Relaxed crystal structures

CdAl2As2Te (Cmc21), relaxed in r2SCAN:
{"group": "Cmc2_1", "cell": {"a": 12.688, "b": 7.298, "c": 6.849}, "sites": [["Cd", "4a", 0, 0.2949, 0], ["Al", "8b", 0.1814, 0.8461, 0.0314], ["As", "8b", 0.1809, 0.8467, 0.3903], ["Te", "4a", 0, 0.3122, 0.4205]]}

MgAl3As3Te (Pmc21), relaxed in r2SCAN:
{"group": "Pmc2_1", "cell": {"a": 8.411, "b": 7.138, "c": 6.725}, "sites": [["Mg", "2a", 0, 0.3071, 0], ["Te", "2a", 0, 0.3072, 0.4171], ["Al", "4c", 0.279, 0.8493, 0.0337], ["As", "4c", 0.2682, 0.8353, 0.3969], ["Al", "2b", 0.5, 0.3326, 0.0243], ["As", "2b", 0.5, 0.3405, 0.3961]]}

MgZnAl4As4Te2 (Pmn21), relaxed in r2SCAN:
{"group": "Pmn2_1", "cell": {"a": 12.513, "b": 7.194, "c": 6.769}, "sites": [["Mg", "2a", 0, 0.0593, 0], ["Zn", "2a", 0, 0.454, 0.4989], ["Al", "4b", 0.1825, 0.5969, 0.0295], ["Al", "4b", 0.1792, 0.9046, 0.5293], ["As", "4b", 0.1704, 0.5892, 0.3929], ["As", "4b", 0.1774, 0.9087, 0.8909], ["Te", "2a", 0, 0.0804, 0.4151], ["Te", "2a", 0, 0.4396, 0.8981]]}

MgZnAl4As4Te2 (Pmc21), relaxed in r2SCAN:
{"group": "Pmc2_1", "cell": {"a": 12.538, "b": 7.186, "c": 6.763}, "sites": [["Mg", "2a", 0, 0.3067, 0], ["Te", "2a", 0, 0.3086, 0.4164], ["Zn", "2b", 0.5, 0.8004, 0.003], ["Te", "2b", 0.5, 0.8305, 0.4011], ["Al", "4c", 0.1869, 0.8485, 0.033], ["As", "4c", 0.1794, 0.8392, 0.3944], ["Al", "4c", 0.325, 0.3444, 0.0307], ["As", "4c", 0.3318, 0.3398, 0.3948]]}

MgAl4As4Te (P21), relaxed in r2SCAN:
{"group": "P2_1", "cell": {"a": 10.915, "b": 6.694, "c": 7.133, "beta": 108.71}, "sites": [["Mg", "2a", 0.8802, 0.975, 0.0358], ["Te", "2a", 0.8835, 0.3949, 0.0289], ["Al", "2a", 0.3285, 0.014, 0.2595], ["As", "2a", 0.3215, 0.3779, 0.2531], ["Al", "2a", 0.6983, 0.0033, 0.4363], ["As", "2a", 0.6998, 0.3757, 0.4362], ["Al", "2a", 0.1016, 0.014, 0.6056], ["As", "2a", 0.1018, 0.377, 0.6077], ["Al", "2a", 0.4923, 0.0049, 0.8287], ["As", "2a", 0.4907, 0.3774, 0.8361]]}

ZnAl2As2Te (Cc), relaxed in r2SCAN:
{"group": "Cc", "cell": {"a": 7.134, "b": 12.385, "c": 7.096, "beta": 109.33}, "sites": [["Zn", "4a", 0.018, 0.1, 0.018], ["Al", "4a", 0.9765, 0.4174, 0.9925], ["Al", "4a", 0.0056, 0.7378, 0.9937], ["As", "4a", 0.8707, 0.2548, 0.1262], ["As", "4a", 0.8773, 0.5825, 0.1267], ["Te", "4a", 0.8732, 0.9155, 0.1217]]}

ZnAl2As2Te (Pca21), relaxed in r2SCAN:
{"group": "Pca2_1", "cell": {"a": 7.084, "b": 12.405, "c": 6.729}, "sites": [["Zn", "4a", 0.5694, 0.1015, 0], ["Te", "4a", 0.5736, 0.0884, 0.3899], ["Al", "4a", 0.0939, 0.2676, 0.0164], ["As", "4a", 0.0863, 0.2621, 0.3812], ["Al", "4a", 0.583, 0.4201, 0.0095], ["As", "4a", 0.5879, 0.42, 0.3814]]}
